Relaxed structures: I4/mmm Ca4Bi2O(001) on I4/mmm Sr4As2O(001)

1 cell of Ca4Bi2O(001) on 1 of Sr4As2O(001), with [100] along [010]; the film is strained by +2.5% and +2.5% in the plane and −1.1% along its normal. The learned potential PET-MAD placed the film on the substrate, for up to three pairs of terminations. DFT then relaxed up to 6 Å on each side of the interface, with the rest of the substrate held and the rest of the film rigid, and the same atoms of each slab alone.

The interface (6 As, 6 Bi, 12 Ca, 6 O and 12 Sr atoms), relaxed in r2SCAN+rVV10:
42
Lattice="4.8388 0 0 0 4.8388 0 0 0 60.48" pbc="T T F"
Sr 0.001 0.007 7.26
As 2.416 2.415 7.793
O 0 4.838 9.864
Sr 2.418 0 9.99
Sr 4.836 2.42 9.992
As 2.419 2.419 12.249
Sr 0 0 12.858
Sr 2.419 2.419 15.36
As 0 0 15.97
Sr 2.419 0 18.185
Sr 0 2.419 18.185
O 2.419 2.419 18.185
As 0 0 20.4
Sr 2.419 2.419 21.009
Sr 0 0 23.511
As 2.419 2.419 24.121
Sr 0.001 2.418 26.322
O 0.001 4.838 26.286
Sr 2.42 4.837 26.322
As 2.422 2.418 28.571
Sr 0.001 4.837 29.054
Ca 2.423 2.414 31.702
Bi 0.004 4.833 32.263
Ca 0.004 2.414 34.513
O 2.423 2.413 34.537
Ca 2.423 4.832 34.513
Bi 0.004 4.833 36.767
Ca 2.423 2.413 37.114
Ca 0.004 4.832 39.996
Bi 2.424 2.413 40.341
Ca 0.006 2.413 42.626
O 0.004 4.832 42.627
Ca 2.423 4.832 42.629
Bi 2.424 2.413 44.913
Ca 0.004 4.832 45.26
Ca 2.424 2.413 48.142
Bi 0.004 4.832 48.487
Ca 0.001 2.413 50.773
O 2.421 2.411 50.827
Ca 2.421 4.832 50.772
Bi 4.837 4.832 53.12
Ca 2.421 2.413 53.246

The strained slab of I4/mmm Ca4Bi2O(001) alone (6 Bi, 12 Ca and 3 O atoms), relaxed in r2SCAN+rVV10:
21
Lattice="4.8388 0 0 0 4.8388 0 0 0 34.56" pbc="T T F"
Ca 2.425 2.412 6.65
Bi 0.005 4.833 6.803
Ca 0.004 2.414 9.127
O 2.425 2.412 9.082
Ca 2.425 4.834 9.128
Bi 0.006 4.833 11.425
Ca 2.425 2.413 11.772
Ca 0.006 4.833 14.654
Bi 2.426 2.413 15
Ca 0.008 2.413 17.284
O 0.006 4.832 17.285
Ca 2.425 4.832 17.287
Bi 2.426 2.413 19.571
Ca 0.006 4.832 19.918
Ca 2.425 2.413 22.8
Bi 0.006 4.833 23.146
Ca 0.003 2.413 25.431
Ca 2.423 4.833 25.43
O 2.423 2.411 25.485
Bi 0 4.832 27.779
Ca 2.423 2.413 27.904
